Relaxed point defects in Bi2TeSe2 (R-3m)

Each is one defect in a periodic cell, named by the atoms that it adds and removes. Nearby atoms may have rearranged, and its site needn't be the most stable one. Unless it was free, the lattice is the bulk crystal's, which may come from another functional.

One interstitial Se atom (Bi20Se21Te10, charge +4), relaxed in r2SCAN+rVV10:
51
Lattice="-10.5889 3.6681 0 -4.2356 -4.8908 -9.9578 -6.3533 -6.1135 9.9578" pbc="T T T"
Bi -12.767 -2.562 -7.921
Bi -8.584 -2.301 -7.794
Se -6.183 -3.56 -6.489
Se -12.93 0.048 -6.508
Se -14.796 -3.73 -6.323
Se -10.616 -3.613 -6.338
Se -4.24 -2.447 -4.982
Se -8.444 -4.958 -3.684
Se -17.011 -4.86 -3.696
Se -12.728 -4.876 -3.692
Se -10.543 -1.339 -3.689
Se -6.119 -1.273 -3.46
Se -14.823 -1.023 -3.51
Bi -19.124 -6.126 -2.195
Bi -10.645 -6.146 -2.193
Bi -6.404 -6.137 -2.175
Bi -14.9 -6.033 -2.218
Bi -12.604 -2.487 -2.195
Bi -10.471 1.08 -2.171
Bi -8.479 -2.616 -2.123
Bi -4.186 -2.419 -1.611
Te -12.799 -7.271 -0.129
Te -8.411 -7.293 -0.13
Te -10.571 -3.688 -0.119
Te -10.611 3.576 -0.125
Te -16.959 -7.318 0.024
Te -8.447 -0.02 -0.032
Te -14.837 -3.653 0.11
Te -6.409 -3.716 0.121
Te -12.606 -0.066 0.125
Te -4.202 0.093 0.12
Bi -10.626 -8.582 1.605
Bi -16.931 -4.721 2.117
Bi -2.056 -1.322 2.115
Bi -12.803 -4.853 2.187
Bi -8.412 -4.87 2.167
Bi -10.503 -1.304 2.212
Bi -14.762 -1.195 2.185
Bi -6.282 -1.211 2.186
Se -10.586 -6.31 3.5
Se -14.864 -5.997 3.683
Se -6.375 -6.048 3.678
Se -12.675 -2.463 3.683
Se -8.393 -2.478 3.688
Se -4.185 -2.392 3.66
Se -14.789 -3.724 6.33
Se -6.396 -3.725 6.288
Se -10.609 -3.607 6.316
Se -8.63 -7.445 6.481
Bi -8.524 -4.797 7.834
Bi -12.638 -4.773 7.914

One interstitial Se atom (Bi20Se21Te10, charge +1, atomic moments summing to 0.7 μB), loosely relaxed in r2SCAN+rVV10:
51
Lattice="-10.5889 3.6681 0 -4.2356 -4.8908 -9.9578 -6.3533 -6.1135 9.9578" pbc="T T T"
Bi -12.727 -2.462 -7.869
Bi -8.582 -2.403 -7.923
Se -6.502 -3.618 -6.485
Se -12.652 0.093 -6.487
Se -10.607 -3.643 -6.365
Se -14.835 -3.63 -6.336
Se -5.365 -4.674 -3.901
Se -13.594 -1.011 -3.901
Se -17.008 -4.923 -3.61
Se -12.678 -4.925 -3.604
Se -6.362 -1.142 -3.605
Se -8.525 -4.933 -3.539
Se -10.47 -1.287 -3.538
Bi -19.141 -6.16 -2.154
Bi -14.867 -6.126 -2.151
Bi -4.216 -2.416 -2.175
Bi -10.639 -6.18 -2.095
Bi -8.357 -2.471 -2.054
Bi -10.608 1.216 -2.103
Bi -6.532 -6.283 -1.95
Bi -12.462 -2.632 -1.942
Te -4.26 -0.055 -0.076
Te -17.001 -7.271 -0.044
Te -12.756 -7.292 0.018
Te -14.775 -3.639 -0.022
Te -12.693 -0.027 0.019
Te -8.477 0.012 0.001
Te -8.546 -7.385 0.078
Te -10.45 -3.727 0.112
Te -6.305 -3.716 0.061
Bi -10.658 -8.529 2.069
Bi -16.849 -4.854 2.072
Bi -2.131 -1.266 2.077
Bi -10.58 -1.219 2.147
Bi -6.353 -1.248 2.131
Bi -12.677 -4.902 2.178
Bi -8.389 -4.923 2.232
Bi -14.771 -1.22 2.16
Se -14.834 -6.145 3.623
Se -4.222 -2.427 3.632
Se -10.596 -6.12 3.653
Se -6.256 -6.137 3.675
Se -12.665 -2.44 3.662
Se -8.446 -2.429 3.654
Se -8.471 -7.232 6.35
Se -14.87 -3.69 6.317
Se -10.624 -3.659 6.306
Se -6.391 -3.66 6.304
Bi -12.725 -4.854 7.828
Bi -8.513 -4.849 7.831
Te -6.396 -6.105 9.943

One interstitial Se atom (Bi20Se21Te10, charge +3, atomic moments summing to 0.6 μB), loosely relaxed in r2SCAN+rVV10:
51
Lattice="-10.5889 3.6681 0 -4.2356 -4.8908 -9.9578 -6.3533 -6.1135 9.9578" pbc="T T T"
Bi -12.753 -2.602 -7.91
Bi -8.669 -2.278 -7.838
Se -6.443 -3.67 -6.494
Se -12.71 -0.062 -6.472
Se -14.817 -3.716 -6.31
Se -10.62 -3.657 -6.336
Se -4.234 -3.894 -5.202
Se -8.513 -4.952 -3.633
Se -17.018 -4.914 -3.64
Se -12.698 -4.94 -3.622
Se -10.525 -1.298 -3.602
Se -6.291 -1.253 -3.567
Se -14.773 -1.312 -3.056
Bi -19.16 -6.155 -2.159
Bi -14.91 -6.096 -2.185
Bi -10.641 -6.183 -2.148
Bi -8.376 -2.489 -2.119
Bi -10.596 1.198 -2.098
Bi -6.6 -6.232 -2.023
Bi -12.371 -2.621 -1.988
Bi -4.224 -2.267 -1.859
Te -8.481 -7.385 0.031
Te -16.986 -7.318 0.026
Te -12.79 -7.293 -0.007
Te -8.457 -0.083 0.007
Te -10.605 3.637 -0.024
Te -10.479 -3.77 0.066
Te -14.845 -3.663 0.051
Te -6.342 -3.714 0.076
Te -12.67 -0.084 0.062
Te -4.231 0.066 0.087
Bi -10.713 -8.425 1.847
Bi -16.777 -4.759 2.106
Bi -2.103 -1.358 2.075
Bi -12.649 -4.85 2.178
Bi -10.543 -1.289 2.193
Bi -6.334 -1.269 2.165
Bi -14.76 -1.219 2.188
Bi -8.379 -4.92 2.267
Se -10.592 -6.154 3.616
Se -6.272 -6.12 3.726
Se -14.827 -6.04 3.678
Se -8.418 -2.471 3.704
Se -12.659 -2.446 3.7
Se -4.188 -2.448 3.659
Se -14.85 -3.712 6.35
Se -10.629 -3.673 6.338
Se -6.387 -3.721 6.295
Se -8.503 -7.355 6.407
Bi -8.507 -4.887 7.832
Bi -12.729 -4.883 7.855

One interstitial Se atom (Bi20Se21Te10, charge +4), relaxed in HSE06:
51
Lattice="-10.5889 3.6681 0 -4.2356 -4.8908 -9.9578 -6.3533 -6.1135 9.9578" pbc="T T T"
Bi -12.767 -2.557 -7.935
Bi -8.579 -2.3 -7.816
Se -6.134 -3.534 -6.51
Se -12.966 0.061 -6.523
Se -14.794 -3.75 -6.375
Se -10.61 -3.61 -6.391
Se -4.242 -2.447 -4.982
Se -8.444 -4.969 -3.627
Se -17.01 -4.864 -3.64
Se -12.729 -4.866 -3.638
Se -10.542 -1.346 -3.632
Se -14.832 -0.985 -3.494
Se -6.084 -1.289 -3.446
Bi -19.136 -6.121 -2.165
Bi -10.653 -6.144 -2.154
Bi -6.402 -6.134 -2.16
Bi -14.898 -6.03 -2.183
Bi -12.606 -2.479 -2.177
Bi -10.474 1.079 -2.151
Bi -8.471 -2.624 -2.102
Bi -4.197 -2.419 -1.602
Te -12.793 -7.29 -0.133
Te -8.401 -7.282 -0.132
Te -10.571 -3.67 -0.14
Te -10.617 3.575 -0.118
Te -16.944 -7.339 0.028
Te -8.461 0.001 -0.037
Te -14.837 -3.669 0.13
Te -6.417 -3.725 0.124
Te -12.611 -0.045 0.129
Te -4.197 0.093 0.112
Bi -10.615 -8.583 1.597
Bi -16.94 -4.713 2.098
Bi -2.051 -1.323 2.102
Bi -14.751 -1.198 2.146
Bi -12.801 -4.86 2.169
Bi -8.415 -4.872 2.153
Bi -10.504 -1.306 2.176
Bi -6.27 -1.214 2.154
Se -10.578 -6.349 3.486
Se -14.867 -5.991 3.625
Se -6.374 -6.037 3.621
Se -12.674 -2.472 3.63
Se -8.395 -2.474 3.632
Se -4.183 -2.4 3.616
Se -6.398 -3.718 6.331
Se -14.793 -3.726 6.383
Se -10.611 -3.588 6.369
Se -8.679 -7.467 6.507
Bi -8.528 -4.796 7.849
Bi -12.638 -4.778 7.929

One interstitial Se atom (Bi20Se21Te10, charge +3, atomic moments summing to 0.6 μB), loosely relaxed in HSE06:
51
Lattice="-10.5889 3.6681 0 -4.2356 -4.8908 -9.9578 -6.3533 -6.1135 9.9578" pbc="T T T"
Bi -12.775 -2.628 -7.904
Bi -8.682 -2.28 -7.844
Se -6.36 -3.653 -6.549
Se -14.827 -3.748 -6.354
Se -10.621 -3.665 -6.384
Se -12.83 -0.095 -6.44
Se -4.239 -3.632 -5.148
Se -12.685 -4.959 -3.554
Se -8.509 -4.961 -3.569
Se -17.015 -4.925 -3.587
Se -10.524 -1.325 -3.54
Se -6.303 -1.232 -3.484
Se -14.75 -1.349 -3.207
Bi -14.931 -6.11 -2.159
Bi -19.169 -6.171 -2.134
Bi -10.628 -6.199 -2.113
Bi -8.37 -2.496 -2.077
Bi -10.6 1.209 -2.076
Bi -6.575 -6.221 -2.032
Bi -12.38 -2.625 -1.993
Bi -4.22 -2.298 -1.837
Te -8.44 -7.381 0.002
Te -12.8 -7.29 -0.008
Te -10.498 -3.773 0.043
Te -8.464 -0.071 0.008
Te -10.6 3.625 -0.034
Te -16.992 -7.324 0.057
Te -14.863 -3.682 0.09
Te -6.333 -3.727 0.068
Te -12.678 -0.083 0.061
Te -4.221 0.042 0.067
Bi -10.717 -8.402 1.766
Bi -16.764 -4.744 2.111
Bi -2.097 -1.382 2.051
Bi -6.329 -1.276 2.127
Bi -8.36 -4.912 2.227
Bi -12.651 -4.849 2.162
Bi -10.55 -1.299 2.166
Bi -14.753 -1.21 2.162
Se -10.577 -6.155 3.537
Se -14.821 -6.048 3.643
Se -8.417 -2.479 3.643
Se -4.187 -2.441 3.611
Se -6.278 -6.099 3.683
Se -12.662 -2.453 3.655
Se -6.376 -3.731 6.347
Se -14.86 -3.725 6.394
Se -10.63 -3.673 6.397
Se -8.503 -7.338 6.476
Bi -12.731 -4.868 7.896
Bi -8.502 -4.887 7.867

One interstitial Se atom (Bi20Se21Te10, charge +2), loosely relaxed in HSE06:
51
Lattice="-10.5889 3.6681 0 -4.2356 -4.8908 -9.9578 -6.3533 -6.1135 9.9578" pbc="T T T"
Bi -12.731 -2.55 -7.903
Bi -8.649 -2.288 -7.875
Se -6.44 -3.65 -6.523
Se -12.719 -0.05 -6.481
Se -14.81 -3.727 -6.387
Se -10.598 -3.636 -6.386
Se -4.249 -4.04 -5.243
Se -17.019 -4.919 -3.576
Se -12.678 -4.946 -3.551
Se -8.501 -4.943 -3.562
Se -10.537 -1.3 -3.536
Se -6.32 -1.246 -3.505
Se -14.776 -1.367 -3.042
Bi -14.91 -6.102 -2.153
Bi -19.158 -6.155 -2.118
Bi -10.62 -6.174 -2.105
Bi -8.393 -2.461 -2.073
Bi -10.6 1.212 -2.076
Bi -6.589 -6.226 -1.997
Bi -12.395 -2.613 -1.951
Bi -4.225 -2.317 -1.879
Te -8.48 -7.393 0.049
Te -16.977 -7.318 0.009
Te -12.772 -7.305 -0.005
Te -14.847 -3.668 0.043
Te -12.67 -0.06 0.046
Te -8.458 -0.056 -0.003
Te -10.609 3.64 -0.016
Te -10.482 -3.776 0.071
Te -6.346 -3.713 0.075
Te -4.232 0.035 0.06
Bi -10.708 -8.425 1.87
Bi -16.789 -4.764 2.091
Bi -12.656 -4.844 2.139
Bi -2.121 -1.33 2.064
Bi -14.754 -1.206 2.134
Bi -6.338 -1.244 2.12
Bi -8.379 -4.916 2.229
Bi -10.543 -1.276 2.165
Se -14.823 -6.053 3.616
Se -10.597 -6.134 3.565
Se -8.418 -2.469 3.643
Se -12.664 -2.444 3.638
Se -4.209 -2.448 3.6
Se -6.263 -6.113 3.663
Se -14.855 -3.704 6.397
Se -10.622 -3.673 6.391
Se -6.384 -3.716 6.358
Se -8.496 -7.353 6.454
Bi -12.735 -4.881 7.888
Bi -8.507 -4.894 7.858

One interstitial Se atom (Bi20Se21Te10, charge +1, atomic moments summing to 0.7 μB), relaxed in HSE06:
51
Lattice="-10.5889 3.6681 0 -4.2356 -4.8908 -9.9578 -6.3533 -6.1135 9.9578" pbc="T T T"
Bi -12.719 -2.463 -7.893
Bi -8.559 -2.403 -7.925
Se -6.477 -3.632 -6.507
Se -12.663 0.078 -6.516
Se -14.828 -3.635 -6.398
Se -10.605 -3.649 -6.429
Se -5.35 -4.657 -3.885
Se -13.617 -0.986 -3.878
Se -17.01 -4.93 -3.549
Se -12.676 -4.93 -3.541
Se -8.529 -4.93 -3.492
Se -10.48 -1.286 -3.481
Se -6.359 -1.145 -3.548
Bi -19.141 -6.162 -2.119
Bi -10.637 -6.183 -2.076
Bi -14.873 -6.129 -2.109
Bi -4.221 -2.376 -2.129
Bi -10.603 1.214 -2.069
Bi -8.37 -2.467 -2.036
Bi -6.542 -6.273 -1.948
Bi -12.47 -2.631 -1.929
Te -4.259 -0.064 -0.084
Te -16.993 -7.278 -0.035
Te -12.751 -7.299 0.021
Te -14.788 -3.632 -0.028
Te -12.695 -0.024 0.019
Te -8.475 0.013 0
Te -8.542 -7.38 0.074
Te -10.455 -3.72 0.097
Te -6.304 -3.715 0.057
Bi -10.657 -8.533 2.054
Bi -16.868 -4.862 2.055
Bi -12.676 -4.901 2.137
Bi -6.354 -1.26 2.104
Bi -2.124 -1.275 2.053
Bi -14.769 -1.225 2.126
Bi -10.578 -1.221 2.116
Bi -8.377 -4.918 2.195
Se -14.833 -6.14 3.563
Se -10.594 -6.11 3.586
Se -6.26 -6.135 3.621
Se -12.661 -2.444 3.603
Se -8.443 -2.437 3.598
Se -4.221 -2.436 3.571
Se -8.478 -7.238 6.411
Se -14.876 -3.683 6.372
Se -10.624 -3.656 6.365
Se -6.391 -3.663 6.354
Bi -12.732 -4.85 7.854
Bi -8.511 -4.849 7.857
Te -6.393 -6.104 9.945

One interstitial Se atom (Bi20Se21Te10), relaxed in HSE06:
51
Lattice="-10.5889 3.6681 0 -4.2356 -4.8908 -9.9578 -6.3533 -6.1135 9.9578" pbc="T T T"
Bi -12.711 -2.437 -7.894
Bi -8.548 -2.422 -7.944
Se -6.497 -3.616 -6.537
Se -12.651 0.106 -6.549
Se -14.82 -3.605 -6.403
Se -10.612 -3.646 -6.424
Se -5.375 -4.691 -3.858
Se -13.604 -1.009 -3.855
Se -17.012 -4.91 -3.565
Se -12.684 -4.919 -3.542
Se -8.527 -4.922 -3.48
Se -10.468 -1.273 -3.49
Se -6.358 -1.167 -3.544
Bi -4.218 -2.458 -2.155
Bi -10.644 -6.166 -2.066
Bi -19.126 -6.143 -2.116
Bi -14.877 -6.115 -2.118
Bi -10.599 1.215 -2.073
Bi -8.382 -2.465 -2.028
Bi -6.513 -6.254 -1.935
Bi -12.489 -2.594 -1.928
Te -16.997 -7.273 -0.069
Te -4.266 -0.088 -0.089
Te -12.766 -7.288 0.005
Te -14.764 -3.642 -0.041
Te -12.684 -0.02 0.021
Te -8.472 0.015 0.007
Te -0.043 0.006 -0.015
Te -8.567 -7.373 0.09
Te -10.44 -3.728 0.145
Te -6.311 -3.714 0.079
Bi -10.642 -8.522 2.035
Bi -16.869 -4.867 2.029
Bi -12.668 -4.91 2.145
Bi -6.358 -1.256 2.119
Bi -14.779 -1.237 2.13
Bi -10.572 -1.22 2.114
Bi -2.13 -1.246 2.06
Bi -8.398 -4.919 2.188
Se -14.836 -6.163 3.551
Se -6.245 -6.154 3.609
Se -10.595 -6.128 3.604
Se -12.657 -2.445 3.601
Se -8.446 -2.43 3.604
Se -4.223 -2.443 3.575
Se -8.482 -7.251 6.414
Se -14.866 -3.677 6.381
Se -10.624 -3.664 6.366
Se -6.403 -3.653 6.372
Bi -12.728 -4.862 7.852
Bi -8.517 -4.858 7.866

One interstitial Se atom (Bi20Se21Te10, charge -1, atomic moments summing to 0.7 μB), relaxed in HSE06:
51
Lattice="-10.5889 3.6681 0 -4.2356 -4.8908 -9.9578 -6.3533 -6.1135 9.9578" pbc="T T T"
Se -7.289 -3.177 -8.066
Bi -12.661 -2.383 -7.984
Bi -6.281 -6.038 -7.721
Se -14.747 -3.761 -6.509
Se -12.607 0.047 -6.482
Se -10.845 -3.75 -6.352
Se -5.589 -4.069 -5.779
Bi -8.41 -2.47 -5.756
Se -12.735 -4.928 -3.684
Se -8.359 -4.756 -3.662
Se -14.768 -1.514 -3.66
Se -17.074 -4.889 -3.643
Se -10.494 -1.22 -3.568
Se -6.397 -1.204 -3.61
Bi -10.674 -6.198 -2.231
Bi -6.35 -6.172 -2.197
Bi -14.807 -6.101 -2.219
Bi -4.199 -2.403 -2.221
Bi -12.661 -2.517 -2.116
Bi -10.58 1.298 -2.14
Bi -19.015 -6.149 -2.034
Bi -8.446 -2.462 -1.992
Te -12.669 -7.214 -0.312
Te -4.319 -0.16 -0.321
Te -16.885 -7.361 -0.083
Te -10.55 -3.756 -0.069
Te -14.779 -3.653 -0.123
Te -12.733 0.034 -0.09
Te -8.451 0.059 -0.071
Te -8.559 -7.331 -0.016
Te -6.32 -3.694 -0.018
Bi -10.539 -1.239 1.938
Bi -16.959 -4.872 1.951
Bi -12.713 -4.91 2.024
Bi -8.43 -4.906 1.994
Bi -14.762 -1.223 2.017
Bi -6.305 -1.209 1.984
Bi -10.679 -8.609 2.181
Se -6.315 -6.119 3.448
Se -8.434 -2.412 3.428
Se -10.629 -6.124 3.508
Se -12.65 -2.461 3.453
Se -4.242 -2.428 3.518
Se -14.849 -5.793 3.594
Se -8.46 -7.333 6.267
Se -10.6 -3.66 6.262
Se -6.386 -3.729 6.298
Se -14.891 -3.582 6.358
Bi -8.482 -4.86 7.741
Bi -12.676 -4.838 7.79
Te -6.444 -6.108 9.908

One interstitial Se atom (Bi20Se21Te10, charge -2), relaxed in HSE06:
51
Lattice="-10.5889 3.6681 0 -4.2356 -4.8908 -9.9578 -6.3533 -6.1135 9.9578" pbc="T T T"
Se -7.478 -3.061 -8.339
Bi -12.673 -2.398 -7.915
Bi -6.396 -5.784 -7.721
Se -14.826 -3.68 -6.557
Se -12.702 0.04 -6.498
Se -10.811 -3.766 -6.319
Bi -8.18 -2.571 -5.837
Se -5.593 -3.968 -5.722
Se -12.722 -4.95 -3.678
Se -8.26 -4.754 -3.652
Se -17.079 -4.904 -3.629
Se -14.682 -1.672 -3.551
Se -10.508 -1.242 -3.584
Se -6.385 -1.167 -3.611
Bi -10.619 -6.178 -2.289
Bi -4.198 -2.477 -2.308
Bi -14.809 -6.102 -2.211
Bi -10.589 1.253 -2.162
Bi -6.326 -6.201 -2.129
Bi -19.009 -6.163 -2.017
Bi -12.638 -2.539 -2.036
Bi -8.44 -2.447 -2.014
Te -12.578 -7.142 -0.364
Te -4.334 -0.298 -0.378
Te -16.877 -7.353 -0.075
Te -14.779 -3.674 -0.059
Te -12.744 0.019 -0.126
Te -8.459 0.064 -0.086
Te -8.539 -7.352 -0.005
Te -10.468 -3.775 -0.028
Te -6.319 -3.707 -0.021
Te -0.071 -0.02 -0.046
Bi -10.565 -1.185 1.924
Bi -16.981 -4.907 2.003
Bi -12.716 -4.872 2.05
Bi -8.433 -4.927 1.993
Bi -14.777 -1.198 2.021
Bi -6.353 -1.185 2.027
Bi -10.888 -8.608 2.127
Se -8.467 -2.41 3.426
Se -10.647 -6.143 3.492
Se -6.271 -6.135 3.461
Se -12.638 -2.42 3.463
Se -4.262 -2.366 3.519
Se -14.807 -5.827 3.596
Se -8.447 -7.323 6.258
Se -6.386 -3.753 6.309
Se -10.59 -3.664 6.294
Se -14.872 -3.604 6.366
Bi -8.473 -4.873 7.785
Bi -12.678 -4.821 7.824
